Relaxed structures: Pnma Ca2SiO4(100) on P4mm BaTiO3(110)

2 cells of Ca2SiO4(100) on 3 of BaTiO3(110), with [010] along [1-11]; the film is strained by +2.7% and −3.1% in the plane and +0.4% along its normal. The learned potential PET-MAD placed the film on the substrate, for up to three pairs of terminations. DFT then relaxed up to 6 Å on each side of the interface, with the rest of the substrate held and the rest of the film rigid, and the same atoms of each slab alone.

The interface (21 Ba, 32 Ca, 127 O, 16 Si and 21 Ti atoms), relaxed in r2SCAN+rVV10:
217
Lattice="4.0379 5.6231 0 -8.0758 5.6231 0 0 0 56" pbc="T T F"
O -6.103 7.019 7.421
O -2.065 7.019 7.421
O 1.973 7.019 7.421
Ba -4.04 5.618 8.442
Ba -0.002 5.618 8.442
Ba -4.04 11.241 8.442
O -4.111 2.929 8.604
O -0.074 2.929 8.604
O -4.111 8.552 8.604
Ti -1.979 2.592 8.685
Ti -6.017 8.215 8.685
Ti -1.979 8.215 8.685
O -6.12 4.353 9.928
O -2.082 4.353 9.928
O 1.956 4.353 9.928
O -2.053 1.456 10.092
O -6.091 7.079 10.092
O -2.053 7.079 10.092
Ba 0.016 2.79 11.441
Ti -5.972 5.542 11.398
Ti -1.935 5.542 11.398
Ti 2.103 5.542 11.398
O -4.129 5.612 11.396
O -0.091 5.612 11.396
O 3.947 5.612 11.396
Ba -4.022 8.413 11.441
Ba 0.016 8.413 11.441
O -2.063 4.217 12.823
O 1.974 4.217 12.823
O -6.101 7.029 12.823
O -2.063 7.029 12.823
O 1.974 7.029 12.823
O -2.063 9.841 12.823
Ti -1.951 2.812 14.229
O -0.085 2.812 14.229
Ba -8.063 5.623 14.229
Ba -4.025 5.623 14.229
Ba 0.013 5.623 14.229
Ti -5.989 8.435 14.229
O -4.123 8.435 14.229
Ti -1.951 8.435 14.229
O -0.085 8.435 14.229
O -2.063 4.217 15.635
O 1.974 4.217 15.635
O -6.101 7.029 15.635
O -2.063 7.029 15.635
O 1.974 7.029 15.635
O -2.063 9.841 15.635
Ba -4.025 2.812 17.041
Ba 0.013 2.812 17.041
Ti -5.989 5.623 17.041
O -4.123 5.623 17.041
Ti -1.951 5.623 17.041
O -0.085 5.623 17.041
Ti 2.087 5.623 17.041
O 3.953 5.623 17.041
Ba -4.025 8.435 17.041
O -2.063 4.217 18.447
O 1.974 4.217 18.447
O -6.101 7.029 18.447
O -2.063 7.029 18.447
O 1.974 7.029 18.447
O -2.063 9.841 18.447
Ti -1.951 2.812 19.852
O -0.085 2.812 19.852
Ba -8.063 5.623 19.852
Ba -4.025 5.623 19.852
Ba 0.013 5.623 19.852
Ti -5.989 8.435 19.852
O -4.123 8.435 19.852
Ti -1.951 8.435 19.852
O -0.085 8.435 19.852
O -6.096 7.033 21.248
O 1.963 7.064 21.225
O -2.058 9.845 21.241
O -2.061 4.241 21.303
O 1.958 4.197 21.252
O -2.067 7.059 21.305
Ba -4.021 2.825 22.598
Ba 0.023 2.792 22.645
O 3.929 5.609 22.644
Ti -5.974 5.678 22.641
Ti 2.082 5.514 22.682
O -4.139 5.636 22.708
Ti -1.906 5.625 22.719
O -0.084 5.64 22.668
Ba -4.03 8.423 22.66
O -6.146 6.984 24.03
O 1.945 6.981 24.039
O -2.108 9.866 24.028
O 1.946 4.27 24.058
O -2.034 4.312 24.158
O -2.041 6.983 24.225
Ti -1.955 2.698 25.236
Ti -1.902 8.612 25.326
O -0.089 2.777 25.418
O -4.063 2.974 25.351
O -4.178 8.389 25.409
Ba -4.012 5.794 25.64
Ti -6.029 8.246 25.581
Ba -4.07 11.047 25.552
Ba 0.056 5.615 25.781
O -2.171 1.956 26.847
O -6.181 6.91 26.778
O -2.039 9.562 26.819
O 1.7 3.874 27.052
Ca -0.099 2.093 27.735
Ca -3.868 3.4 27.682
O -2.073 4.833 27.892
O -0.681 7.055 27.873
O 3.456 5.341 28.166
O -3.337 7.161 28.292
Si -1.974 6.348 28.544
Si 2.215 4.365 28.561
Ca -3.06 9.443 29.022
O -4.948 4.444 29.328
O 0.827 4.787 29.287
Ca -5.221 6.693 29.514
O -1.144 2.013 29.587
O -5.253 8.896 29.62
Ca 0.742 6.868 29.936
O -1.586 6.304 30.149
Ca -1.182 4.125 30.225
O -7.192 6.156 30.683
Si -0.452 1.391 30.948
O -3.233 3.308 30.935
Si -4.583 4.211 30.91
O -4.35 5.699 31.55
O -1.821 9.111 31.609
O 2.319 6.241 31.659
O -0.175 2.771 31.815
Ca 1.854 3.973 32.114
Ca -2.378 6.92 32.219
Ca -2.305 2.611 32.894
Ca -6.343 5.422 32.894
O -1.805 4.868 33.518
O -0.277 7.034 33.521
O -5.843 7.679 33.518
O -4.315 9.846 33.521
O 0.796 4.665 34.311
Si -0.531 5.589 34.262
O -3.242 7.476 34.311
Si -4.569 8.4 34.262
O -1.432 2.011 34.912
O -5.47 4.822 34.912
Ca 2.799 5.387 35.35
Ca -1.239 8.198 35.35
Ca 0.778 2.575 35.35
Ca -3.26 5.386 35.35
O -1.049 5.951 35.79
O -5.087 8.762 35.79
Si -1.953 2.372 36.439
O -3.278 3.298 36.391
Si -5.991 5.184 36.439
O -7.316 6.109 36.391
O -0.677 3.092 37.183
O -4.715 5.904 37.183
O 1.832 6.55 37.18
O -2.206 9.361 37.18
Ca -0.178 5.349 37.808
Ca -4.216 8.161 37.808
Ca -0.177 1.132 38.503
Ca -4.215 3.944 38.503
O -2.207 5.146 39.128
O -0.678 7.31 39.127
O -6.245 7.957 39.128
O -4.716 10.122 39.127
Si 2.084 3.779 39.87
O 0.758 4.703 39.92
Si -1.953 6.591 39.87
O -3.28 7.515 39.92
O -1.052 1.734 40.52
O -5.09 4.546 40.52
Ca -1.243 3.982 40.962
Ca -5.281 6.794 40.962
Ca 0.776 6.792 40.96
Ca -3.262 9.604 40.96
O -1.434 6.229 41.398
O -5.473 9.041 41.398
Si -0.531 1.372 42.047
O -3.244 3.258 41.997
Si -4.569 4.184 42.047
O -7.282 6.07 41.997
O -0.277 2.817 42.79
O -4.315 5.629 42.79
O 2.231 6.275 42.792
O -1.806 9.087 42.792
Ca 1.733 4.018 43.417
Ca -2.305 6.83 43.417
Ca -2.3 2.605 44.12
Ca -6.338 5.417 44.12
O -1.778 4.862 44.683
O -0.256 7.003 44.675
O -5.816 7.674 44.683
O -4.294 9.814 44.675
Si -0.515 5.578 45.427
Si -4.553 8.39 45.427
O 0.809 4.665 45.582
O -3.229 7.476 45.582
O -1.34 1.961 46.067
O -5.378 4.772 46.067
Ca 0.794 2.487 46.506
Ca -3.244 5.299 46.506
Ca 2.893 5.407 46.498
Ca -1.145 8.218 46.498
O -1.084 5.976 46.951
O -5.122 8.788 46.951
O -3.216 3.24 47.385
O -7.253 6.052 47.385
Si -1.902 2.342 47.598
Si -5.94 5.153 47.598
O -0.651 3.163 48.281
O -4.689 5.975 48.281
O 1.785 6.506 48.278
O -2.252 9.318 48.278
Ca 0.051 5.211 48.59
Ca -3.987 8.022 48.59

The strained slab of Pnma Ca2SiO4(100) alone (32 Ca, 64 O and 16 Si atoms), relaxed in r2SCAN+rVV10:
112
Lattice="4.0379 5.6231 0 -8.0758 5.6231 0 0 0 34.56" pbc="T T F"
Ca 0.052 1 6.86
Ca -3.984 3.811 6.859
O -0.655 7.392 7.149
O -2.256 5.11 7.156
O -6.295 7.923 7.157
O -4.695 10.205 7.15
Si 2.13 3.76 7.838
Si -1.907 6.571 7.836
O -3.221 7.47 8.044
O 0.816 4.658 8.051
O -1.091 1.772 8.479
O -5.127 4.582 8.478
Ca -1.149 4.013 8.935
Ca 0.79 6.715 8.925
Ca -5.185 6.823 8.931
Ca -3.247 9.526 8.922
O -1.344 6.19 9.366
O -5.38 8.999 9.367
O -3.233 3.268 9.842
O -7.27 6.08 9.839
Si -0.518 1.371 10
Si -4.556 4.183 10.001
O 2.256 6.278 10.746
O -1.783 9.09 10.746
O -0.257 2.796 10.754
O -4.296 5.608 10.754
Ca 1.738 4.02 11.32
Ca -2.301 6.832 11.32
Ca -2.306 2.621 12.018
Ca -6.344 5.432 12.018
O -1.806 4.878 12.643
O -0.278 7.044 12.645
O -5.844 7.689 12.643
O -4.316 9.855 12.645
O 0.795 4.674 13.436
Si -0.531 5.598 13.387
O -3.243 7.486 13.436
Si -4.569 8.41 13.387
O -1.433 2.021 14.036
O -5.471 4.832 14.036
Ca 0.777 2.585 14.475
Ca -3.261 5.396 14.475
Ca 2.798 5.397 14.474
Ca -1.24 8.208 14.474
O -1.05 5.96 14.914
O -5.088 8.772 14.914
O -3.279 3.308 15.515
O -7.317 6.119 15.515
Si -1.954 2.382 15.564
Si -5.992 5.194 15.564
O -0.678 3.102 16.307
O -4.716 5.913 16.307
O 1.831 6.56 16.305
O -2.207 9.371 16.305
Ca -0.179 5.359 16.932
Ca -4.216 8.171 16.932
Ca -0.178 1.142 17.628
Ca -4.216 3.954 17.628
O -2.208 5.155 18.253
O -0.679 7.32 18.251
O -6.246 7.967 18.253
O -4.717 10.132 18.251
Si 2.084 3.789 18.995
O 0.757 4.713 19.044
Si -1.954 6.6 18.995
O -3.28 7.525 19.044
O -1.053 1.744 19.645
O -5.091 4.556 19.645
Ca -1.244 3.992 20.087
Ca -5.281 6.804 20.087
Ca 0.775 6.802 20.084
Ca -3.263 9.614 20.084
O -1.435 6.239 20.522
O -5.473 9.051 20.522
O -3.245 3.268 21.122
O -7.283 6.08 21.122
Si -0.532 1.382 21.172
Si -4.57 4.193 21.172
O -0.278 2.827 21.914
O -4.316 5.638 21.914
O 2.231 6.285 21.916
O -1.807 9.097 21.916
Ca 1.732 4.028 22.541
Ca -2.306 6.839 22.541
Ca -2.301 2.615 23.244
Ca -6.339 5.426 23.244
O -1.779 4.872 23.807
O -0.257 7.013 23.799
O -5.817 7.684 23.807
O -4.295 9.824 23.799
Si -0.516 5.588 24.552
Si -4.554 8.4 24.552
O 0.808 4.675 24.706
O -3.23 7.486 24.706
O -1.341 1.971 25.192
O -5.379 4.782 25.192
Ca 0.793 2.497 25.63
Ca -3.245 5.309 25.63
Ca 2.892 5.417 25.622
Ca -1.146 8.228 25.622
O -1.085 5.986 26.075
O -5.123 8.798 26.075
O -3.217 3.25 26.509
O -7.254 6.062 26.509
Si -1.903 2.352 26.723
Si -5.941 5.163 26.723
O -0.652 3.173 27.406
O -4.69 5.985 27.406
O 1.785 6.516 27.402
O -2.253 9.328 27.402
Ca 0.051 5.221 27.714
Ca -3.987 8.032 27.714
